Relaxed crystal structures

SrCeF6 (Amm2), relaxed in r2SCAN+rVV10:
{"group": "Amm2", "cell": {"a": 7.241, "b": 3.78, "c": 7.914}, "sites": [["Sr", "2a", 0, 0, 0], ["Ce", "2b", 0.5, 0, 0.5006], ["F", "2a", 0, 0, 0.3071], ["F", "2b", 0.5, 0, 0.207], ["F", "4c", 0.2225, 0, 0.5992], ["F", "4c", 0.3355, 0, 0.9111]]}

SrMgF4 (Cmc21), relaxed in r2SCAN+rVV10:
{"group": "Cmc2_1", "cell": {"a": 3.936, "b": 14.284, "c": 5.579}, "sites": [["Sr", "4a", 0, 0.8429, 0.457], ["Mg", "4a", 0, 0.415, 0.0093], ["F", "4a", 0, 0.2978, 0.2036], ["F", "4a", 0, 0.3371, 0.725], ["F", "4a", 0, 0.4657, 0.3455], ["F", "4a", 0, 0.916, 0.0287]]}

SrScF5 (Cmcm), relaxed in r2SCAN+rVV10:
{"group": "Cmcm", "cell": {"a": 3.943, "b": 16.083, "c": 7.018}, "sites": [["Sr", "4c", 0, 0.4017, 0.25], ["Sc", "4c", 0, 0.135, 0.25], ["F", "4c", 0, 0.6171, 0.25], ["F", "4c", 0, 0.2558, 0.25], ["F", "4c", 0, 0.0071, 0.25], ["F", "8f", 0, 0.1302, 0.5367]]}

SrMgGeF6 (Pmn21), relaxed in r2SCAN+rVV10:
{"group": "Pmn2_1", "cell": {"a": 3.983, "b": 11.364, "c": 5.559}, "sites": [["Sr", "2a", 0, 0.8833, 0.959], ["Mg", "2a", 0, 0.2036, 0.0024], ["Ge", "2a", 0, 0.4184, 0.5179], ["F", "2a", 0, 0.0616, 0.2081], ["F", "2a", 0, 0.1066, 0.719], ["F", "2a", 0, 0.2737, 0.3397], ["F", "2a", 0, 0.3507, 0.8228], ["F", "2a", 0, 0.8016, 0.5262], ["F", "2a", 0, 0.6382, 0.0329]]}

SrMgSnF6 (Pmn21), relaxed in r2SCAN+rVV10:
{"group": "Pmn2_1", "cell": {"a": 4, "b": 11.817, "c": 5.636}, "sites": [["Sr", "2a", 0, 0.8886, 0.959], ["Mg", "2a", 0, 0.1967, 0.0095], ["Sn", "2a", 0, 0.4121, 0.532], ["F", "2a", 0, 0.0571, 0.2088], ["F", "2a", 0, 0.11, 0.7202], ["F", "2a", 0, 0.2608, 0.3406], ["F", "2a", 0, 0.3478, 0.8703], ["F", "2a", 0, 0.8106, 0.5353], ["F", "2a", 0, 0.6627, 0.0634]]}

SrCrF4 (I4/mcm), relaxed in r2SCAN+rVV10:
{"group": "I4/mcm", "cell": {"a": 5.661, "c": 10.811}, "sites": [["Sr", "4a", 0, 0, 0.25], ["Cr", "4d", 0, 0.5, 0], ["F", "16l", 0.1756, 0.6756, 0.1261]]}

SrCrF4 (Cmc21), relaxed in r2SCAN+rVV10:
{"group": "Cmc2_1", "cell": {"a": 3.927, "b": 15.274, "c": 5.804}, "sites": [["Sr", "4a", 0, 0.837, 0.457], ["Cr", "4a", 0, 0.4125, 0.0121], ["F", "4a", 0, 0.2799, 0.2426], ["F", "4a", 0, 0.3512, 0.7167], ["F", "4a", 0, 0.4521, 0.3355], ["F", "4a", 0, 0.9062, 0.0316]]}

SrMg(BF4)F3 (P21/m), relaxed in r2SCAN+rVV10:
{"group": "P2_1/m", "cell": {"a": 3.999, "b": 6.438, "c": 8.978, "beta": 95.58}, "sites": [["Sr", "2e", 0.0485, 0.25, 0.2316], ["Mg", "2e", 0.4834, 0.25, 0.9288], ["B", "2e", 0.7082, 0.25, 0.595], ["F", "2e", 0.4533, 0.25, 0.6891], ["F", "2e", 0.5818, 0.25, 0.4419], ["F", "2e", 0.9886, 0.25, 0.9488], ["F", "4f", 0.0997, 0.5715, 0.377], ["F", "4f", 0.4718, 0.5576, 0.8696]]}

SrScF5 (Immm), relaxed in r2SCAN+rVV10:
{"group": "Immm", "cell": {"a": 4.066, "b": 6.868, "c": 8.655}, "sites": [["Sr", "2a", 0, 0, 0], ["Sc", "2c", 0.5, 0.5, 0], ["F", "2d", 0.5, 0, 0.5], ["F", "4h", 0, 0.295, 0.5], ["F", "4i", 0, 0, 0.2718]]}

SrScF5 (C2/c), relaxed in r2SCAN+rVV10:
{"group": "C2/c", "cell": {"a": 9.538, "b": 6.837, "c": 8.001, "beta": 115.05}, "sites": [["Sr", "4e", 0, 0.5452, 0.25], ["Sc", "4a", 0, 0, 0], ["F", "4e", 0, 0.927, 0.25], ["F", "8f", -0.0114, 0.2927, 0.0279], ["F", "8f", 0.2271, 1.0202, 0.1172]]}

SrMgScF7 (Cmc21), relaxed in r2SCAN+rVV10:
{"group": "Cmc2_1", "cell": {"a": 3.998, "b": 25.528, "c": 5.519}, "sites": [["Sr", "4a", 0, 0.7995, 0.459], ["Mg", "4a", 0, 0.3428, 0.0063], ["Sc", "4a", 0, 0.4455, 0.5115], ["F", "4a", 0, 0.2784, 0.2123], ["F", "4a", 0, 0.2963, 0.7248], ["F", "4a", 0, 0.3748, 0.339], ["F", "4a", 0, 0.4055, 0.8162], ["F", "4a", 0, 0.8381, 0.0272], ["F", "4a", 0, 0.9412, 0.497], ["F", "4a", 0, 0.4872, 0.1998]]}

SrMgSnF6 (Cmc21), relaxed in r2SCAN+rVV10:
{"group": "Cmc2_1", "cell": {"a": 3.997, "b": 25.326, "c": 5.628}, "sites": [["Sr", "4a", 0, 0.8018, 0.459], ["Mg", "4a", 0, 0.342, 0.0093], ["Sn", "4a", 0, 0.4425, 0.5315], ["F", "4a", 0, 0.2768, 0.2087], ["F", "4a", 0, 0.3012, 0.7205], ["F", "4a", 0, 0.3717, 0.3415], ["F", "4a", 0, 0.4124, 0.8692], ["F", "4a", 0, 0.8385, 0.035], ["F", "4a", 0, 0.9079, 0.564]]}

LiSrSbF6 (Pmn21), relaxed in r2SCAN+rVV10:
{"group": "Pmn2_1", "cell": {"a": 4.021, "b": 10.173, "c": 6.334}, "sites": [["Sr", "2a", 0, 0.8917, 0.959], ["Li", "2a", 0, 0.2153, -0.0266], ["Sb", "2a", 0, 0.4543, 0.5341], ["F", "2a", 0, 0.0911, 0.1845], ["F", "2a", 0, 0.0931, 0.7583], ["F", "2a", 0, 0.258, 0.4744], ["F", "2a", 0, 0.3868, 0.8377], ["F", "2a", 0, 0.6405, 0.694], ["F", "2a", 0, 0.5991, 0.1163]]}

LiSrAlF6 (P-31c), relaxed in r2SCAN+rVV10:
{"group": "P-31c", "cell": {"a": 5.034, "c": 10.251}, "sites": [["Sr", "2b", 0, 0, 0], ["Li", "2c", "1/3", "2/3", 0.25], ["Al", "2d", "2/3", "1/3", 0.25], ["F", "12i", 0.386, 0.0275, 0.1487]]}
